Relaxed structures from a DFT study of the ligand transfer F* + HCl → Cl* + HF, which hands Cl to a top Sc atom (originally bonded to 5 F) on ScF3(100) at its fivefold site

They can include metastable forms and reference structures, such as a clean host or a free molecule. Learned potentials proposed many of the starting structures, and made any amorphous part.

A slab (90 F and 30 Sc atoms), relaxed in r2SCAN+rVV10 with the first 35 atoms held:
120
Lattice="12.7155 0 0 0 12.7155 0 0 0 25" pbc="T T F"
F 8.837 1.39 6.002
F 1.21 3.934 6.002
F 6.298 6.477 6
F 11.379 9.02 6.001
F 3.749 11.561 6.002
Sc 8.912 1.263 7.825
Sc 1.282 3.806 7.824
Sc 6.368 6.349 7.822
Sc 11.455 8.892 7.823
Sc 3.825 11.435 7.824
F 10.866 0.598 7.906
F 0.639 1.844 7.917
F 3.237 3.141 7.907
F 5.725 4.387 7.916
F 8.323 5.684 7.906
F 10.812 6.931 7.918
F 0.694 8.227 7.902
F 3.183 9.474 7.919
F 5.78 10.771 7.905
F 8.268 12.017 7.918
F 4.487 0.663 8.087
F 6.963 1.904 8.101
F 9.573 3.205 8.089
F 12.049 4.447 8.099
F 1.943 5.748 8.091
F 4.419 6.989 8.096
F 7.029 8.292 8.088
F 9.506 9.533 8.1
F 12.117 10.835 8.087
F 1.877 12.076 8.102
Sc 0.005 0.001 8.293
Sc 5.091 2.544 8.293
Sc 10.177 5.087 8.293
Sc 2.548 7.63 8.292
Sc 7.634 10.173 8.293
F 8.979 1.148 9.974
F 1.348 3.691 9.974
F 6.433 6.236 9.972
F 11.522 8.778 9.972
F 3.894 11.321 9.974
F 12.639 0.138 10.208
F 5.011 2.681 10.207
F 10.098 5.224 10.208
F 2.468 7.767 10.207
F 7.552 10.31 10.208
Sc 8.91 1.262 11.928
Sc 1.281 3.805 11.928
Sc 6.366 6.348 11.926
Sc 11.452 8.891 11.927
Sc 3.823 11.434 11.927
F 4.437 0.642 12
F 6.986 1.876 11.983
F 9.524 3.184 11.998
F 12.072 4.42 11.984
F 1.894 5.728 11.997
F 4.442 6.963 11.985
F 6.98 8.271 11.998
F 9.528 9.505 11.982
F 12.066 10.814 11.999
F 1.899 12.049 11.982
F 10.816 0.653 12.217
F 0.671 1.897 12.2
F 3.187 3.196 12.216
F 5.758 4.44 12.2
F 8.273 5.739 12.214
F 10.843 6.984 12.201
F 0.643 8.282 12.213
F 3.214 9.526 12.201
F 5.73 10.826 12.217
F 8.3 12.069 12.201
Sc 5.096 2.533 12.271
Sc 10.181 5.076 12.271
Sc 2.551 7.619 12.271
Sc 7.638 10.162 12.271
Sc 0.009 12.705 12.271
F 8.819 1.41 13.991
F 1.19 3.952 13.991
F 6.278 6.494 13.99
F 11.363 9.039 13.99
F 3.732 11.582 13.991
F 5.165 2.416 14.224
F 10.248 4.957 14.224
F 2.614 7.501 14.224
F 7.707 10.044 14.224
F 0.079 12.589 14.224
Sc 8.903 1.27 15.906
Sc 1.273 3.813 15.906
Sc 6.36 6.356 15.905
Sc 11.445 8.899 15.905
Sc 3.816 11.443 15.905
F 10.774 0.626 16.09
F 0.666 1.933 16.109
F 3.144 3.169 16.089
F 5.752 4.475 16.109
F 8.23 5.711 16.091
F 10.838 7.018 16.101
F 0.6 8.256 16.097
F 3.209 9.561 16.106
F 5.687 10.798 16.091
F 8.296 12.105 16.105
F 4.454 0.569 16.282
F 7.05 1.869 16.297
F 9.54 3.112 16.285
F 12.136 4.413 16.295
F 1.911 5.654 16.286
F 4.506 6.956 16.291
F 6.998 8.198 16.284
F 9.593 9.498 16.299
F 12.082 10.742 16.279
F 1.964 12.042 16.298
Sc 5.094 2.532 16.373
Sc 10.18 5.075 16.372
Sc 2.55 7.618 16.374
Sc 7.637 10.161 16.373
Sc 0.007 12.704 16.373
F 12.644 0.118 18.194
F 5.015 2.663 18.193
F 10.105 5.211 18.193
F 2.475 7.749 18.195
F 7.559 10.296 18.194

A slab (1 Cl, 90 F, 1 H and 30 Sc atoms), relaxed in r2SCAN+rVV10 with the first 35 atoms held:
122
Lattice="12.7155 0 0 0 12.7155 0 0 0 25" pbc="T T F"
F 8.837 1.39 6.002
F 1.21 3.934 6.002
F 6.298 6.477 6
F 11.379 9.02 6.001
F 3.749 11.561 6.002
Sc 8.912 1.263 7.825
Sc 1.282 3.806 7.824
Sc 6.368 6.349 7.822
Sc 11.455 8.892 7.823
Sc 3.825 11.435 7.824
F 10.866 0.598 7.906
F 0.639 1.844 7.917
F 3.237 3.141 7.907
F 5.725 4.387 7.916
F 8.323 5.684 7.906
F 10.812 6.931 7.918
F 0.694 8.227 7.902
F 3.183 9.474 7.919
F 5.78 10.771 7.905
F 8.268 12.017 7.918
F 4.487 0.663 8.087
F 6.963 1.904 8.101
F 9.573 3.205 8.089
F 12.049 4.447 8.099
F 1.943 5.748 8.091
F 4.419 6.989 8.096
F 7.029 8.292 8.088
F 9.506 9.533 8.1
F 12.117 10.835 8.087
F 1.877 12.076 8.102
Sc 0.005 0.001 8.293
Sc 5.091 2.544 8.293
Sc 10.177 5.087 8.293
Sc 2.548 7.63 8.292
Sc 7.634 10.173 8.293
F 8.993 1.155 10.009
F 1.35 3.691 9.973
F 6.423 6.222 9.969
F 11.532 8.795 9.969
F 3.918 11.316 9.975
F 12.595 0.16 10.201
F 4.999 2.68 10.207
F 10.093 5.22 10.204
F 2.465 7.762 10.208
F 7.528 10.322 10.204
Sc 1.284 3.808 11.925
Sc 6.366 6.349 11.923
F 6.99 8.265 11.941
Sc 11.447 8.893 11.922
Sc 3.821 11.439 11.926
F 1.901 12.07 11.879
F 4.449 0.636 12.015
Sc 8.909 1.26 11.992
F 6.986 1.898 11.971
F 9.559 3.179 12.026
F 12.086 4.443 11.974
F 1.91 5.724 12.017
F 4.444 6.983 11.994
F 9.533 9.527 11.967
F 12.087 10.813 12.009
F 0.656 1.901 12.198
F 3.18 3.18 12.209
F 5.732 4.452 12.208
F 8.267 5.722 12.209
F 10.826 6.997 12.163
F 0.636 8.273 12.212
F 3.192 9.538 12.199
F 8.282 12.06 12.211
Sc 0.017 12.708 12.225
F 10.829 0.624 12.278
Sc 5.1 2.536 12.271
Sc 10.183 5.078 12.264
Sc 2.55 7.625 12.271
Sc 7.63 10.157 12.263
F 5.712 10.814 12.262
F 8.774 1.404 14.014
F 1.188 3.916 13.996
F 6.293 6.523 13.987
F 11.355 9.034 13.994
F 3.608 11.608 13.995
F 5.14 2.43 14.224
F 10.305 5.059 14.209
F 2.598 7.526 14.227
F 7.69 9.917 14.201
F 0.297 12.533 14.191
F 10.869 0.597 15.686
Sc 1.287 3.818 15.909
Sc 6.364 6.371 15.903
Sc 11.426 8.892 15.907
Sc 3.787 11.461 15.903
F 8.284 12.052 15.881
Sc 8.934 1.235 16.002
F 5.644 10.794 16.018
F 9.574 3.136 16.092
F 3.147 3.17 16.098
F 5.749 4.493 16.119
F 8.235 5.728 16.082
F 10.843 7.024 16.136
F 0.588 8.274 16.118
F 3.157 9.591 16.12
F 0.686 1.903 16.162
Sc 12.709 12.703 16.19
F 4.423 0.578 16.273
F 7.049 1.859 16.277
F 12.152 4.395 16.299
Sc 10.179 5.056 16.349
F 1.906 5.662 16.269
F 4.499 6.976 16.266
F 6.987 8.203 16.328
F 9.593 9.516 16.318
Sc 7.619 10.181 16.33
F 12.1 10.763 16.266
Sc 5.122 2.535 16.369
Sc 2.545 7.629 16.37
F 1.923 12.065 16.445
F 12.086 0.24 18.085
F 7.506 10.405 18.14
F 4.987 2.655 18.189
F 10.11 5.146 18.174
F 2.484 7.745 18.194
H 10.986 0.532 18.28
Cl 9.501 0.916 18.448

A slab (1 Cl, 90 F, 1 H and 30 Sc atoms), relaxed in r2SCAN+rVV10 with the first 35 atoms held:
122
Lattice="12.7155 0 0 0 12.7155 0 0 0 25" pbc="T T F"
F 8.837 1.39 6.002
F 1.21 3.934 6.002
F 6.298 6.477 6
F 11.379 9.02 6.001
F 3.749 11.561 6.002
Sc 8.912 1.263 7.825
Sc 1.282 3.806 7.824
Sc 6.368 6.349 7.822
Sc 11.455 8.892 7.823
Sc 3.825 11.435 7.824
F 10.866 0.598 7.906
F 0.639 1.844 7.917
F 3.237 3.141 7.907
F 5.725 4.387 7.916
F 8.323 5.684 7.906
F 10.812 6.931 7.918
F 0.694 8.227 7.902
F 3.183 9.474 7.919
F 5.78 10.771 7.905
F 8.268 12.017 7.918
F 4.487 0.663 8.087
F 6.963 1.904 8.101
F 9.573 3.205 8.089
F 12.049 4.447 8.099
F 1.943 5.748 8.091
F 4.419 6.989 8.096
F 7.029 8.292 8.088
F 9.506 9.533 8.1
F 12.117 10.835 8.087
F 1.877 12.076 8.102
Sc 0.005 0.001 8.293
Sc 5.091 2.544 8.293
Sc 10.177 5.087 8.293
Sc 2.548 7.63 8.292
Sc 7.634 10.173 8.293
F 8.984 1.217 10.009
F 1.33 3.713 9.973
F 6.436 6.247 9.975
F 11.536 8.838 9.975
F 3.904 11.319 9.971
F 12.63 0.1 10.209
F 5.015 2.681 10.204
F 10.06 5.144 10.207
F 2.469 7.756 10.209
F 7.542 10.26 10.207
Sc 1.28 3.811 11.927
Sc 6.362 6.353 11.928
Sc 11.45 8.898 11.93
Sc 3.824 11.44 11.925
F 1.895 12.026 11.944
F 4.416 0.653 11.996
Sc 8.911 1.26 11.995
F 6.978 1.879 12.018
F 12.058 4.401 12.01
F 1.859 5.743 12.02
F 4.434 6.948 12.003
F 10.869 6.972 12.026
F 6.958 8.276 12.03
F 9.523 9.485 12.014
F 12.038 10.817 12.106
F 8.321 12.047 12.108
F 10.843 0.682 12.219
F 0.697 1.897 12.17
F 3.19 3.235 12.176
F 9.512 3.205 12.167
F 5.772 4.443 12.186
Sc 10.18 5.094 12.238
F 8.281 5.764 12.215
F 0.651 8.316 12.219
F 3.234 9.522 12.196
F 5.733 10.847 12.218
Sc 5.092 2.54 12.265
Sc 2.548 7.627 12.273
Sc 7.634 10.169 12.276
Sc 0.018 12.712 12.273
F 8.792 1.221 14.018
F 1.191 3.918 14.002
F 6.302 6.467 14
F 11.315 8.82 14.012
F 3.717 11.58 13.99
F 5.048 2.468 14.212
F 10.341 5.314 14.213
F 2.609 7.506 14.229
F 7.691 10.091 14.232
F 0.203 12.615 14.214
F 9.567 3.225 15.724
F 10.825 0.627 15.907
Sc 1.281 3.807 15.917
Sc 6.351 6.376 15.913
Sc 11.422 8.867 15.931
Sc 3.8 11.455 15.908
Sc 8.929 1.291 16.012
F 7.022 1.913 16.096
F 3.139 3.196 16.144
F 5.769 4.497 16.117
F 0.575 8.218 16.103
F 3.191 9.564 16.104
F 5.667 10.814 16.141
F 0.654 1.949 16.179
Sc 10.176 5.061 16.216
F 8.26 5.758 16.184
F 6.983 8.218 16.244
F 12.071 10.711 16.19
F 8.302 12.112 16.191
F 4.429 0.586 16.272
F 12.114 4.45 16.297
F 1.886 5.66 16.286
F 4.499 6.959 16.293
F 9.573 9.475 16.269
F 1.956 12.037 16.33
Sc 12.703 12.696 16.346
Sc 5.111 2.537 16.357
F 10.818 6.993 16.439
Sc 2.54 7.625 16.372
Sc 7.628 10.195 16.387
F 9.912 4.425 18.113
F 12.569 0.026 18.167
F 5.097 2.663 18.181
F 2.462 7.742 18.195
F 7.58 10.179 18.214
H 9.617 3.336 18.298
Cl 9.223 1.837 18.458

A slab (1 Cl, 89 F and 30 Sc atoms), relaxed in r2SCAN+rVV10 with the first 35 atoms held:
120
Lattice="12.7155 0 0 0 12.7155 0 0 0 25" pbc="T T F"
F 8.837 1.39 6.002
F 1.21 3.934 6.002
F 6.298 6.477 6
F 11.379 9.02 6.001
F 3.749 11.561 6.002
Sc 8.912 1.263 7.825
Sc 1.282 3.806 7.824
Sc 6.368 6.349 7.822
Sc 11.455 8.892 7.823
Sc 3.825 11.435 7.824
F 10.866 0.598 7.906
F 0.639 1.844 7.917
F 3.237 3.141 7.907
F 5.725 4.387 7.916
F 8.323 5.684 7.906
F 10.812 6.931 7.918
F 0.694 8.227 7.902
F 3.183 9.474 7.919
F 5.78 10.771 7.905
F 8.268 12.017 7.918
F 4.487 0.663 8.087
F 6.963 1.904 8.101
F 9.573 3.205 8.089
F 12.049 4.447 8.099
F 1.943 5.748 8.091
F 4.419 6.989 8.096
F 7.029 8.292 8.088
F 9.506 9.533 8.1
F 12.117 10.835 8.087
F 1.877 12.076 8.102
Sc 0.005 0.001 8.293
Sc 5.091 2.544 8.293
Sc 10.177 5.087 8.293
Sc 2.548 7.63 8.292
Sc 7.634 10.173 8.293
F 8.957 1.143 9.993
F 1.328 3.701 9.975
F 6.413 6.202 9.975
F 11.516 8.772 9.977
F 3.902 11.323 9.979
F 12.653 0.123 10.208
F 5.036 2.699 10.207
F 10.111 5.255 10.205
F 2.473 7.764 10.209
F 7.551 10.362 10.197
F 7.004 8.276 11.835
F 9.553 3.187 11.915
Sc 1.276 3.804 11.93
Sc 6.372 6.363 11.926
Sc 11.453 8.88 11.93
Sc 3.827 11.444 11.931
F 4.463 0.643 12
Sc 8.911 1.267 11.969
F 6.987 1.9 12.029
F 12.081 4.451 12.013
F 1.917 5.724 12.015
F 4.454 6.992 12.007
F 9.538 9.536 11.989
F 12.098 10.79 12.007
F 1.916 12.075 11.991
F 10.814 0.609 12.203
F 0.642 1.902 12.201
F 3.177 3.179 12.163
F 5.734 4.471 12.247
F 8.263 5.726 12.216
F 10.815 6.985 12.213
F 0.636 8.255 12.221
F 3.192 9.542 12.2
Sc 7.635 10.159 12.219
F 5.728 10.806 12.229
F 8.272 12.065 12.21
Sc 5.095 2.55 12.266
Sc 10.173 5.065 12.268
Sc 2.554 7.624 12.271
Sc 0.008 12.699 12.27
F 8.917 1.545 13.991
F 1.229 3.925 14
F 6.351 6.654 14
F 11.343 9 14.002
F 3.773 11.585 14.008
F 5.059 2.471 14.218
F 10.207 4.915 14.224
F 2.633 7.53 14.228
F 7.58 9.688 14.155
F 0.107 12.544 14.217
F 8.226 11.984 15.039
Sc 8.83 1.062 15.909
Sc 1.265 3.793 15.916
Sc 6.402 6.48 15.916
Sc 11.428 8.826 15.911
Sc 3.815 11.484 15.923
F 10.743 0.49 16.007
F 6.989 1.802 16.12
F 0.648 1.905 16.09
F 5.766 4.582 16.056
F 8.235 5.763 16.117
F 10.805 6.958 16.14
F 0.592 8.222 16.077
F 3.238 9.586 16.134
Sc 7.699 10.33 16.072
F 5.732 10.838 16.15
F 3.134 3.181 16.178
F 9.55 9.513 16.246
F 4.434 0.611 16.305
Sc 5.118 2.599 16.346
F 9.487 2.966 16.301
F 12.117 4.375 16.285
F 1.909 5.656 16.262
F 4.537 7.036 16.301
F 12.073 10.67 16.296
F 1.956 12.028 16.291
Sc 10.13 4.937 16.366
Sc 2.555 7.625 16.365
F 7.028 8.359 16.436
Sc 12.689 12.662 16.353
Cl 8.262 12.033 17.832
F 12.628 0.096 18.173
F 5.157 2.745 18.168
F 10.075 5.11 18.185
F 2.467 7.749 18.188
